Relaxed structures from a DFT study of Mg on Ga's site at the I1 stacking fault on (0001) in GaN (P63mc)

They can include metastable forms and reference structures, such as a clean host or a free molecule. Learned potentials proposed many of the starting structures, and made any amorphous part.

A guest at one site (Ga107MgN108, charge -1), relaxed in r2SCAN:
216
Lattice="9.551 -5.5143 0 0 11.0286 0 -1.5918 0.9191 23.3344" pbc="T T T"
N 4.775 -2.757 1.945
N 7.959 -2.758 1.946
N -0.001 0 1.946
N 3.183 0 1.946
N 6.367 0 1.944
N 1.591 2.757 1.945
N 4.775 2.756 1.946
N 7.959 2.757 1.945
N 0 5.514 1.946
N 3.183 5.514 1.946
N 6.367 5.514 1.944
N 1.591 8.271 1.944
Ga 1.591 -0.92 2.59
Ga 4.775 -0.919 2.591
Ga 7.958 -0.919 2.59
Ga 0.001 1.838 2.594
Ga 3.182 1.838 2.594
Ga 6.367 1.837 2.591
Ga 1.591 4.594 2.594
Ga 4.775 4.595 2.59
Ga 7.958 4.595 2.591
Ga 0 7.352 2.591
Ga 3.183 7.352 2.591
Ga 6.367 7.352 2.591
N 4.776 -0.92 4.536
N 7.957 -0.919 4.535
N 0 1.838 4.539
N 3.183 1.838 4.539
N 6.368 1.837 4.536
N 1.591 4.594 4.539
N 4.776 4.596 4.535
N 7.958 4.594 4.536
N 0 7.353 4.536
N 3.183 7.353 4.536
N 6.366 7.351 4.536
N 1.591 10.108 4.535
Ga 4.775 -2.758 5.187
Ga 7.958 -2.757 5.185
Ga 3.183 -0.002 5.185
Ga 6.367 0 5.188
Ga 1.591 2.757 5.201
Ga 4.776 2.758 5.185
Ga 7.959 2.757 5.187
Ga -0.002 5.514 5.185
Ga 3.184 5.514 5.185
Ga 6.367 5.514 5.188
Ga 1.591 8.271 5.188
Ga 0 11.027 5.185
N 4.775 -2.758 7.131
N 7.952 -2.754 7.124
N 3.183 -0.008 7.124
N 6.365 0.001 7.133
N 1.592 2.757 7.143
N 4.782 2.76 7.124
N 7.959 2.757 7.131
N -0.007 5.518 7.124
N 3.19 5.518 7.124
N 6.369 5.515 7.133
N 1.591 8.269 7.133
N 0 11.021 7.124
Ga 6.368 -3.675 7.783
Ga 1.592 -0.918 7.78
Ga 4.774 -0.92 7.783
Ga 7.96 -0.92 7.78
Ga -0.011 1.832 7.794
Ga 3.194 1.832 7.794
Ga 6.367 1.839 7.783
Ga 1.592 4.607 7.794
Ga 4.774 4.594 7.78
Ga 7.961 4.594 7.783
Ga -0.002 7.351 7.783
Ga 3.185 7.351 7.783
N 1.592 -0.918 9.729
N 4.786 -0.933 9.73
N 7.96 -0.92 9.729
N -0.075 1.794 9.701
N 3.259 1.794 9.701
N 6.384 1.835 9.73
N 4.774 4.594 9.729
N 7.948 4.582 9.73
N 1.592 4.682 9.701
N 6.35 7.349 9.73
N -0.006 7.368 9.73
N 3.189 7.368 9.73
Ga 4.775 -2.758 10.369
Ga 7.962 -2.771 10.358
Ga -0.01 0.009 10.358
Ga 3.193 0.009 10.358
Ga 6.37 -0.002 10.363
Ga 4.772 2.743 10.358
Mg 1.591 2.757 10.354
Ga 7.959 2.757 10.369
Ga 0.013 5.518 10.358
Ga 3.17 5.518 10.358
Ga 6.364 5.512 10.363
Ga 1.592 8.275 10.363
N 4.775 -2.758 12.329
N 7.956 -2.755 12.325
N 3.183 -0.004 12.325
N 6.366 0 12.324
N 4.778 2.759 12.325
N 7.959 2.757 12.329
N -0.004 5.515 12.325
N 3.186 5.515 12.325
N 6.368 5.515 12.324
N 1.591 8.269 12.324
N 0 11.025 12.325
N 1.591 2.757 12.405
Ga 7.963 -4.593 12.957
Ga 3.182 -1.836 12.959
Ga 6.369 -1.839 12.959
Ga 1.591 0.933 12.964
Ga 4.771 0.921 12.957
Ga 7.96 0.917 12.959
Ga 0.012 3.669 12.964
Ga 3.171 3.669 12.964
Ga 6.364 3.676 12.959
Ga 1.591 6.428 12.957
Ga 4.774 6.431 12.959
Ga 0.001 9.192 12.959
N 7.959 -4.595 14.919
N 6.365 -1.838 14.92
N 1.591 0.908 14.934
N 4.774 0.919 14.919
N 7.957 0.92 14.92
N -0.01 3.681 14.934
N 3.192 3.681 14.934
N 6.369 3.677 14.92
N 1.591 6.432 14.919
N 4.777 6.434 14.92
N -0.001 9.188 14.92
N 3.183 9.188 14.92
Ga 4.775 -2.758 15.55
Ga 6.366 0 15.55
Ga 1.591 2.757 15.538
Ga 7.959 2.757 15.55
Ga 6.368 5.515 15.55
Ga 7.957 -2.757 15.553
Ga 3.183 -0.002 15.553
Ga 4.776 2.758 15.553
Ga -0.002 5.515 15.553
Ga 3.185 5.515 15.553
Ga 1.591 8.27 15.55
Ga 0 11.027 15.553
N 4.775 -2.758 17.509
N 7.957 -2.759 17.512
N 3.185 -0.002 17.512
N 6.367 -0.001 17.509
N 1.591 2.757 17.506
N 4.777 2.756 17.512
N 7.959 2.757 17.509
N 0 5.516 17.512
N 3.183 5.516 17.512
N 6.366 5.514 17.509
N 1.591 8.272 17.509
N -0.003 11.027 17.512
Ga 3.183 -1.839 18.144
Ga 6.367 -1.838 18.144
Ga 1.591 0.92 18.14
Ga 4.776 0.918 18.145
Ga 7.958 0.919 18.144
Ga 0.001 3.675 18.14
Ga 3.182 3.675 18.14
Ga 6.367 3.676 18.144
Ga 1.591 6.434 18.145
Ga 4.775 6.433 18.144
Ga 7.958 6.432 18.145
Ga -0.001 9.19 18.144
N 7.958 -4.596 20.1
N 6.366 -1.838 20.1
N 1.591 0.919 20.098
N 4.775 0.918 20.1
N 7.958 0.919 20.1
N -0.001 3.676 20.098
N 3.183 3.676 20.098
N 6.367 3.676 20.1
N 1.591 6.433 20.1
N 4.776 6.433 20.1
N 0 9.19 20.1
N 3.183 9.19 20.1
Ga 4.775 -2.757 20.737
Ga 7.959 -2.757 20.736
Ga 0 0 20.736
Ga 3.183 0 20.736
Ga 6.367 0 20.738
Ga 1.591 2.757 20.735
Ga 4.775 2.757 20.736
Ga 7.959 2.757 20.737
Ga -0.001 5.513 20.736
Ga 3.183 5.513 20.736
Ga 6.367 5.514 20.737
Ga 1.591 8.271 20.737
N 4.775 -2.757 22.689
N 7.959 -2.757 22.689
N 0 0 22.689
N 3.183 0 22.689
N 6.367 -0.001 22.69
N 1.591 2.757 22.688
N 4.775 2.757 22.689
N 7.959 2.757 22.689
N -0.001 5.514 22.689
N 3.183 5.514 22.689
N 6.367 5.514 22.69
N 1.591 8.271 22.69
Ga 3.183 -1.838 23.331
Ga 6.367 -1.839 23.331
Ga -1.592 0.919 23.331
Ga 1.591 0.919 23.331
Ga 4.775 0.919 23.33
Ga 0 3.676 23.331
Ga 3.183 3.676 23.331
Ga 6.367 3.676 23.331
Ga -1.592 6.433 23.331
Ga 1.591 6.433 23.331
Ga 4.775 6.433 23.33
Ga 0 9.19 23.33

A guest at one site (Ga107MgN108, charge -1), relaxed in r2SCAN:
216
Lattice="9.551 -5.5143 0 0 11.0286 0 -1.5918 0.9191 23.3344" pbc="T T T"
N 4.776 -2.757 1.946
N 7.959 -2.757 1.947
N 0 0 1.946
N 3.184 0 1.946
N 6.367 0 1.946
N 1.592 2.757 1.946
N 4.775 2.757 1.946
N 7.959 2.757 1.947
N 0 5.514 1.947
N 3.184 5.514 1.947
N 6.368 5.514 1.947
N 1.592 8.272 1.946
Ga 6.368 -3.676 2.588
Ga 1.592 -0.919 2.588
Ga 4.776 -0.919 2.588
Ga 7.959 -0.919 2.588
Ga 0 1.838 2.588
Ga 3.184 1.838 2.588
Ga 6.367 1.838 2.588
Ga 1.592 4.595 2.589
Ga 4.776 4.595 2.588
Ga 7.96 4.595 2.589
Ga 0.001 7.353 2.588
Ga 3.184 7.353 2.588
N 6.368 -3.676 4.537
N 1.592 -0.919 4.537
N 4.776 -0.919 4.538
N 7.96 -0.92 4.537
N 0 1.838 4.537
N 3.184 1.838 4.537
N 6.367 1.838 4.537
N 1.592 4.595 4.538
N 4.775 4.594 4.537
N 7.959 4.595 4.538
N 0.001 7.353 4.537
N 3.184 7.353 4.537
Ga 4.776 -2.758 5.183
Ga 7.96 -2.758 5.184
Ga 0 0 5.184
Ga 3.184 0 5.184
Ga 6.368 0 5.183
Ga 1.592 2.757 5.184
Ga 4.775 2.757 5.184
Ga 7.959 2.756 5.183
Ga 0 5.515 5.183
Ga 3.184 5.515 5.183
Ga 6.367 5.514 5.183
Ga 1.592 8.272 5.184
N 7.96 -2.758 7.13
N 0 -0.001 7.129
N 3.184 -0.001 7.129
N 6.37 0 7.128
N 1.592 2.758 7.129
N 4.775 2.757 7.13
N 7.958 2.755 7.128
N -0.001 5.516 7.128
N 3.185 5.516 7.128
N 6.365 5.514 7.128
N 1.592 8.272 7.13
N 4.777 8.269 7.128
Ga 6.369 -3.677 7.78
Ga 1.592 -0.918 7.784
Ga 4.778 -0.921 7.775
Ga 7.961 -0.92 7.78
Ga 0.002 1.837 7.784
Ga 3.182 1.837 7.784
Ga 6.366 1.837 7.78
Ga 1.592 4.598 7.775
Ga 4.774 4.595 7.78
Ga 7.957 4.594 7.775
Ga 0 7.354 7.78
Ga 3.184 7.354 7.78
N 1.592 -0.917 9.724
N 4.787 -0.926 9.711
N 7.964 -0.92 9.726
N 0.002 1.837 9.724
N 3.182 1.837 9.724
N 6.365 1.835 9.726
N 1.592 4.608 9.711
N 4.771 4.594 9.726
N 7.948 4.589 9.711
N 6.37 7.349 9.726
N -0.001 7.356 9.726
N 3.185 7.356 9.726
Ga 4.78 -2.756 10.372
Ga 7.966 -2.761 10.374
Ga 3.193 -0.005 10.384
Ga 6.368 -0.005 10.372
Ga 1.592 2.767 10.384
Ga 4.769 2.753 10.374
Ga 7.955 2.758 10.372
Ga 0.004 5.517 10.372
Ga 3.18 5.517 10.372
Ga 6.367 5.51 10.372
Ga 1.592 8.279 10.374
Ga -0.009 11.023 10.384
N 7.962 -2.759 12.324
N 3.252 -0.039 12.295
N 6.384 -0.005 12.322
N 7.947 2.745 12.322
N 1.592 2.836 12.295
N 4.773 2.756 12.324
N -0.004 5.531 12.322
N 3.188 5.531 12.322
N 6.351 5.509 12.322
N 1.592 8.274 12.324
N 4.788 8.259 12.322
N -0.068 10.989 12.295
Ga 3.196 -1.827 12.953
Ga 6.373 -1.841 12.96
Mg 1.592 0.919 12.968
Ga 4.772 0.903 12.953
Ga 7.959 0.919 12.963
Ga 0.016 3.681 12.953
Ga 3.168 3.681 12.953
Ga 6.362 3.673 12.96
Ga 1.592 6.439 12.96
Ga 4.776 6.433 12.963
Ga 7.963 6.417 12.953
Ga -0.012 9.202 12.953
N 3.187 -1.84 14.919
N 6.368 -1.839 14.919
N 4.778 0.917 14.919
N 7.959 0.919 14.921
N 0 3.679 14.919
N 3.184 3.679 14.919
N 6.367 3.676 14.919
N 1.592 6.434 14.919
N 4.776 6.433 14.921
N 7.957 6.431 14.919
N -0.003 9.189 14.919
N 1.592 0.919 15.009
Ga 7.964 -2.76 15.546
Ga 6.365 0 15.55
Ga 4.771 2.754 15.546
Ga 7.961 2.759 15.55
Ga 0.001 5.512 15.55
Ga 3.183 5.512 15.55
Ga 6.37 5.515 15.55
Ga 1.592 8.276 15.546
Ga 4.774 -2.756 15.55
Ga 0.011 0.006 15.556
Ga 3.173 0.006 15.556
Ga 1.592 2.744 15.556
N 4.777 -2.759 17.511
N 7.96 -2.758 17.51
N 3.194 -0.006 17.526
N 6.369 -0.001 17.511
N 1.592 2.768 17.526
N 4.775 2.757 17.51
N 7.958 2.756 17.511
N 0 5.516 17.511
N 3.184 5.516 17.511
N 6.366 5.513 17.511
N 1.592 8.272 17.51
N -0.01 11.023 17.526
Ga 3.185 -1.839 18.145
Ga 6.369 -1.839 18.141
Ga 1.592 0.919 18.129
Ga 4.777 0.918 18.145
Ga 7.959 0.919 18.142
Ga 0 3.678 18.145
Ga 3.184 3.678 18.145
Ga 6.366 3.675 18.141
Ga 1.592 6.435 18.141
Ga 4.776 6.433 18.142
Ga 7.958 6.432 18.145
Ga -0.001 9.189 18.145
N 7.957 -4.594 20.104
N 6.367 -1.838 20.101
N 1.592 0.919 20.097
N 4.778 0.92 20.104
N 7.959 0.919 20.101
N -0.002 3.677 20.104
N 3.186 3.677 20.104
N 6.368 3.676 20.1
N 1.592 6.433 20.1
N 4.776 6.433 20.101
N 0 9.188 20.104
N 3.184 9.188 20.104
Ga 4.776 -2.758 20.736
Ga 7.959 -2.757 20.736
Ga 0.001 0.001 20.731
Ga 3.183 0 20.731
Ga 6.368 0 20.736
Ga 1.592 2.756 20.731
Ga 4.777 2.758 20.736
Ga 7.959 2.757 20.736
Ga 0 5.515 20.736
Ga 3.184 5.515 20.736
Ga 6.367 5.514 20.736
Ga 1.592 8.27 20.736
N 4.776 -2.758 22.692
N 7.959 -2.757 22.692
N 0 0 22.689
N 3.184 0 22.689
N 6.368 -0.001 22.692
N 1.592 2.757 22.689
N 4.776 2.757 22.692
N 7.959 2.757 22.692
N 0 5.515 22.692
N 3.184 5.515 22.692
N 6.367 5.514 22.692
N 1.592 8.271 22.692
Ga 3.184 -1.838 23.328
Ga 6.368 -1.838 23.329
Ga -1.591 0.919 23.328
Ga 1.592 0.919 23.327
Ga 4.775 0.918 23.328
Ga 0.001 3.676 23.328
Ga 3.183 3.676 23.327
Ga 6.367 3.676 23.329
Ga -1.592 6.433 23.329
Ga 1.592 6.433 23.329
Ga 4.776 6.433 23.329
Ga 0 9.191 23.327

A guest at one site (Ga107MgN108, charge -1), relaxed in r2SCAN:
216
Lattice="9.551 -5.5143 0 0 11.0286 0 -1.5918 0.9191 23.3344" pbc="T T T"
Ga 3.184 0.001 0
Ga 1.593 2.757 0
Ga 4.775 2.757 0
N 7.958 -2.756 1.943
N 3.184 0.001 1.946
N 6.369 -0.001 1.941
N 1.593 2.757 1.946
N 4.775 2.757 1.946
N 7.96 2.758 1.943
N -0.001 5.515 1.943
N 3.184 5.516 1.941
N 6.369 5.515 1.943
N 1.592 8.27 1.943
N 4.775 8.27 1.943
N -0.001 11.028 1.941
Ga 6.367 -3.676 2.593
Ga 1.591 -0.919 2.592
Ga 4.777 -0.919 2.592
Ga 7.959 -0.919 2.594
Ga -0.001 1.837 2.592
Ga 3.184 1.838 2.608
Ga 6.368 1.837 2.592
Ga 1.592 4.596 2.592
Ga 4.775 4.596 2.592
Ga 7.959 4.595 2.594
Ga 0 7.352 2.593
Ga 3.184 7.352 2.595
N 6.368 -3.676 4.537
N 4.782 -0.923 4.531
N 7.961 -0.92 4.54
N -0.006 1.834 4.531
N 3.184 1.838 4.549
N 6.374 1.835 4.531
N 1.592 4.603 4.531
N 4.776 4.603 4.531
N 7.958 4.594 4.54
N 0 7.352 4.537
N 3.184 7.354 4.54
N 1.585 10.106 4.531
Ga 4.777 -2.756 5.189
Ga 7.96 -2.759 5.189
Ga 0.002 0.001 5.188
Ga 3.184 -0.012 5.2
Ga 6.366 0.001 5.188
Ga 1.581 2.763 5.2
Ga 4.786 2.763 5.2
Ga 7.959 2.756 5.189
Ga 0.002 5.515 5.189
Ga 3.184 5.513 5.188
Ga 6.366 5.515 5.189
Ga 1.591 8.273 5.189
N 7.941 -2.754 7.136
N 3.183 -0.088 7.108
N 0.002 0.001 7.136
N 6.365 0.001 7.136
N 1.516 2.8 7.108
N 4.851 2.801 7.107
N 7.977 2.76 7.136
N -0.012 5.527 7.136
N 3.183 5.512 7.136
N 6.379 5.528 7.136
N 1.585 8.254 7.136
N 4.781 8.254 7.136
Ga 6.367 -3.676 7.778
Ga 1.606 -0.925 7.766
Ga 4.761 -0.925 7.766
Ga 7.955 -0.917 7.771
Mg 3.184 1.838 7.76
Ga 0.002 1.853 7.766
Ga 6.365 1.853 7.766
Ga 1.58 4.585 7.766
Ga 4.787 4.586 7.766
Ga 7.963 4.597 7.771
Ga 3.183 7.347 7.771
Ga 0 7.352 7.778
N 6.367 -3.676 9.736
N 4.775 -0.922 9.731
N 7.958 -0.919 9.73
N -0.003 1.84 9.731
N 6.37 1.84 9.731
N 1.589 4.597 9.731
N 4.778 4.597 9.731
N 7.96 4.595 9.73
N 0 7.352 9.736
N 3.183 7.352 9.73
N 1.592 10.106 9.731
N 3.184 1.838 9.807
Ga 4.774 -2.755 10.362
Ga 7.962 -2.757 10.362
Ga 0.004 0.002 10.356
Ga 3.184 0.016 10.365
Ga 6.363 0.002 10.356
Ga 1.606 2.749 10.365
Ga 4.762 2.749 10.365
Ga 7.957 2.757 10.362
Ga 0.001 5.512 10.362
Ga 3.183 5.51 10.356
Ga 6.366 5.512 10.362
Ga 1.593 8.273 10.362
N 7.957 -2.755 12.325
N 0.001 0.001 12.322
N 3.184 -0.011 12.339
N 6.366 0.001 12.322
N 1.583 2.762 12.339
N 4.785 2.762 12.339
N 7.962 2.759 12.325
N -0.003 5.515 12.325
N 3.184 5.513 12.322
N 6.37 5.515 12.325
N 1.593 8.269 12.325
N 4.775 8.269 12.325
Ga 7.962 -4.594 12.957
Ga 6.365 -1.837 12.957
Ga 1.595 0.921 12.958
Ga 4.773 0.921 12.958
Ga 7.957 0.92 12.957
Ga -0.003 3.678 12.963
Ga 3.184 3.673 12.958
Ga 6.37 3.678 12.963
Ga 1.592 6.431 12.957
Ga 4.776 6.431 12.957
Ga 0.002 9.192 12.957
Ga 3.184 9.187 12.963
N 7.96 -4.594 14.916
N 6.366 -1.838 14.916
N 1.592 0.919 14.919
N 4.776 0.919 14.919
N 7.959 0.92 14.916
N -0.003 3.678 14.922
N 3.184 3.677 14.919
N 6.371 3.678 14.922
N 1.592 6.432 14.916
N 4.776 6.432 14.916
N 0.001 9.191 14.916
N 3.184 9.187 14.922
Ga 3.184 -0.001 15.549
Ga 1.591 2.758 15.549
Ga 4.776 2.758 15.549
Ga 7.958 -2.757 15.551
Ga 0.001 0 15.551
Ga 6.367 0 15.551
Ga 7.961 2.758 15.551
Ga -0.001 5.515 15.551
Ga 3.184 5.514 15.55
Ga 6.369 5.515 15.551
Ga 1.592 8.27 15.552
Ga 4.776 8.27 15.551
N 4.776 -2.758 17.507
N 7.959 -2.757 17.507
N 0 0 17.507
N 3.184 0 17.506
N 6.368 0 17.507
N 1.592 2.757 17.506
N 4.776 2.757 17.506
N 7.96 2.757 17.507
N 0 5.515 17.507
N 3.184 5.515 17.507
N 6.368 5.515 17.507
N 1.592 8.271 17.507
Ga 7.96 -4.595 18.145
Ga 3.184 -1.838 18.143
Ga 6.367 -1.838 18.144
Ga 1.592 0.919 18.143
Ga 4.775 0.919 18.143
Ga 7.959 0.919 18.144
Ga 0 3.676 18.143
Ga 3.184 3.676 18.143
Ga 6.367 3.676 18.143
Ga 1.592 6.433 18.145
Ga 4.776 6.433 18.144
Ga 0 9.191 18.144
N 7.96 -4.595 20.097
N 3.184 -1.838 20.096
N 6.368 -1.838 20.096
N 1.592 0.919 20.096
N 4.775 0.919 20.096
N 7.959 0.919 20.096
N 0 3.676 20.096
N 3.184 3.676 20.096
N 6.367 3.676 20.096
N 1.592 6.433 20.097
N 4.775 6.433 20.096
N 0 9.191 20.096
Ga 4.776 -2.757 20.737
Ga 7.96 -2.757 20.738
Ga 0.001 0 20.738
Ga 3.183 0 20.738
Ga 6.367 0 20.737
Ga 1.592 2.757 20.738
Ga 4.775 2.757 20.738
Ga 7.959 2.757 20.737
Ga 0 5.514 20.738
Ga 3.184 5.514 20.738
Ga 6.367 5.514 20.737
Ga 1.592 8.272 20.737
N 4.776 -2.757 22.686
N 7.96 -2.757 22.687
N 0.001 0 22.687
N 3.183 0 22.687
N 6.368 0 22.685
N 1.592 2.757 22.686
N 4.775 2.758 22.687
N 7.959 2.757 22.686
N 0 5.514 22.687
N 3.184 5.514 22.687
N 6.367 5.514 22.685
N 1.592 8.272 22.685
Ga 3.183 -1.838 23.332
Ga 6.367 -1.838 23.332
Ga -1.592 0.919 23.331
Ga 4.776 0.919 23.331
Ga 6.368 3.677 23.332
Ga -1.592 6.433 23.332
Ga 1.592 6.434 23.331
Ga 4.776 6.433 23.332
Ga 0 9.19 23.332

A guest at one site (Ga107MgN108, charge -1), relaxed in r2SCAN:
216
Lattice="9.551 -5.5143 0 0 11.0286 0 -1.5918 0.9191 23.3344" pbc="T T T"
N 4.776 -2.758 1.95
N 7.959 -2.757 1.95
N 3.184 0 1.948
N 1.592 2.757 1.948
N 4.776 2.757 1.948
N 7.96 2.757 1.95
N 0 5.514 1.95
N 6.368 5.514 1.95
N 1.592 8.271 1.95
N 0 0 1.95
N 6.368 -0.001 1.951
N 3.184 5.514 1.95
Ga 6.368 -3.676 2.587
Ga 1.593 -0.919 2.586
Ga 4.775 -0.919 2.586
Ga 7.96 -0.919 2.588
Ga 0.001 1.838 2.586
Ga 3.184 1.838 2.585
Ga 6.367 1.838 2.586
Ga 1.592 4.594 2.586
Ga 4.776 4.594 2.586
Ga 7.96 4.595 2.588
Ga 0 7.352 2.587
Ga 3.184 7.352 2.588
N 6.368 -3.676 4.54
N 1.592 -0.919 4.539
N 4.776 -0.919 4.539
N 7.96 -0.92 4.54
N 0.001 1.838 4.539
N 3.184 1.838 4.539
N 6.368 1.838 4.539
N 1.592 4.595 4.539
N 4.776 4.595 4.539
N 7.96 4.595 4.54
N 0.001 7.352 4.54
N 3.184 7.352 4.54
Ga 4.776 -2.757 5.181
Ga 7.96 -2.758 5.182
Ga 0.001 0 5.182
Ga 3.184 0 5.181
Ga 6.368 0 5.181
Ga 1.592 2.757 5.181
Ga 4.776 2.757 5.181
Ga 7.959 2.757 5.181
Ga 0.001 5.514 5.182
Ga 3.184 5.514 5.182
Ga 6.367 5.514 5.181
Ga 1.592 8.272 5.181
N 4.776 -2.757 7.13
N 7.96 -2.758 7.131
N 0 0 7.131
N 3.184 0 7.131
N 6.368 -0.001 7.129
N 1.592 2.757 7.13
N 4.776 2.756 7.131
N 7.96 2.757 7.13
N 0.001 5.514 7.131
N 3.184 5.514 7.131
N 6.367 5.514 7.13
N 1.592 8.272 7.13
Ga 6.367 -3.677 7.776
Ga 1.592 -0.919 7.777
Ga 4.777 -0.919 7.776
Ga 7.96 -0.919 7.777
Ga 0.002 1.838 7.779
Ga 3.183 1.838 7.778
Ga 6.368 1.837 7.776
Ga 1.592 4.594 7.779
Ga 4.776 4.595 7.777
Ga 7.959 4.595 7.776
Ga 0.001 7.353 7.776
Ga 3.184 7.353 7.776
N 1.592 -0.919 9.723
N 4.778 -0.92 9.722
N 7.96 -0.919 9.723
N 0.002 1.838 9.724
N 3.183 1.838 9.724
N 6.369 1.836 9.722
N 1.592 4.594 9.724
N 4.776 4.595 9.723
N 7.958 4.594 9.722
N 0.001 7.354 9.722
N 3.184 7.354 9.722
N 6.366 7.351 9.722
Ga 4.776 -2.757 10.37
Ga 7.959 -2.759 10.369
Ga -0.001 0 10.369
Ga 3.186 0 10.369
Ga 6.369 -0.001 10.372
Ga 1.592 2.757 10.384
Ga 4.777 2.755 10.369
Ga 7.96 2.757 10.37
Ga 0.001 5.515 10.369
Ga 3.183 5.515 10.369
Ga 6.367 5.513 10.372
Ga 1.592 8.273 10.372
N 4.776 -2.757 12.316
N 7.953 -2.761 12.31
N 3.19 -0.004 12.31
N 6.37 -0.001 12.319
N 1.592 2.757 12.328
N 4.782 2.753 12.31
N 7.96 2.757 12.316
N 0 5.521 12.31
N 3.184 5.521 12.31
N 6.366 5.513 12.319
N 1.592 8.273 12.319
N -0.006 11.025 12.31
Ga 7.961 -4.595 12.968
Ga 3.185 -1.837 12.97
Ga 6.368 -1.84 12.97
Ga 1.592 0.907 12.981
Ga 4.774 0.92 12.968
Ga 7.961 0.919 12.97
Ga -0.01 3.682 12.981
Ga 3.194 3.682 12.981
Ga 6.367 3.674 12.97
Ga 1.592 6.431 12.968
Ga 4.774 6.434 12.97
Ga -0.001 9.191 12.97
N 7.961 -4.595 14.917
N 6.35 -1.835 14.917
N 1.592 0.832 14.889
N 4.774 0.92 14.917
N 7.948 0.932 14.917
N -0.075 3.719 14.889
N 3.259 3.719 14.889
N 6.385 3.679 14.917
N 1.592 6.431 14.917
N 4.788 6.447 14.917
N -0.005 9.173 14.917
N 3.19 9.173 14.917
Ga 7.962 -2.743 15.546
Ga 0.014 -0.006 15.547
Ga 3.17 -0.006 15.547
Mg 1.592 2.757 15.542
Ga 4.774 2.772 15.547
Ga -0.011 5.505 15.547
Ga 3.196 5.505 15.547
Ga 4.776 -2.757 15.558
Ga 6.364 0.002 15.551
Ga 7.96 2.757 15.558
Ga 6.372 5.516 15.551
Ga 1.592 8.267 15.551
N 4.776 -2.757 17.515
N 7.957 -2.756 17.511
N 3.185 -0.004 17.511
N 6.367 0 17.51
N 4.779 2.758 17.511
N 7.96 2.757 17.515
N -0.002 5.516 17.511
N 3.187 5.516 17.511
N 6.368 5.514 17.51
N 1.592 8.271 17.51
N 0 11.025 17.511
N 1.592 2.757 17.591
Ga 7.963 -4.593 18.138
Ga 3.183 -1.836 18.143
Ga 6.37 -1.839 18.143
Ga 1.592 0.933 18.146
Ga 4.772 0.921 18.138
Ga 7.961 0.917 18.143
Ga 0.013 3.669 18.146
Ga 3.172 3.669 18.146
Ga 6.365 3.675 18.143
Ga 1.592 6.429 18.138
Ga 4.774 6.431 18.143
Ga 0.001 9.192 18.143
N 7.96 -4.595 20.102
N 6.366 -1.838 20.104
N 1.592 0.908 20.117
N 4.775 0.919 20.102
N 7.958 0.92 20.104
N -0.009 3.681 20.117
N 3.193 3.681 20.117
N 6.37 3.677 20.104
N 1.592 6.432 20.102
N 4.778 6.434 20.104
N 0 9.188 20.104
N 3.184 9.188 20.104
Ga 4.776 -2.757 20.734
Ga 7.959 -2.757 20.737
Ga 3.184 -0.002 20.737
Ga 6.366 0 20.734
Ga 1.592 2.757 20.721
Ga 4.777 2.758 20.737
Ga 7.96 2.757 20.734
Ga -0.001 5.514 20.737
Ga 3.185 5.514 20.737
Ga 6.369 5.515 20.734
Ga 1.592 8.27 20.734
Ga 0.001 11.027 20.737
N 4.776 -2.757 22.694
N 7.958 -2.759 22.696
N 3.186 -0.002 22.696
N 6.368 -0.001 22.693
N 1.592 2.757 22.69
N 4.778 2.756 22.696
N 7.96 2.757 22.694
N 0.001 5.516 22.696
N 3.184 5.516 22.696
N 6.367 5.514 22.694
N 1.592 8.272 22.694
N -0.002 11.027 22.696
Ga 3.184 -1.839 23.328
Ga 6.368 -1.838 23.328
Ga -1.592 0.918 23.329
Ga 1.592 0.92 23.324
Ga 4.777 0.918 23.329
Ga 0.002 3.675 23.324
Ga 3.183 3.675 23.324
Ga 6.368 3.676 23.328
Ga -1.592 6.433 23.328
Ga 1.592 6.434 23.329
Ga 4.776 6.433 23.328
Ga 0 9.19 23.328
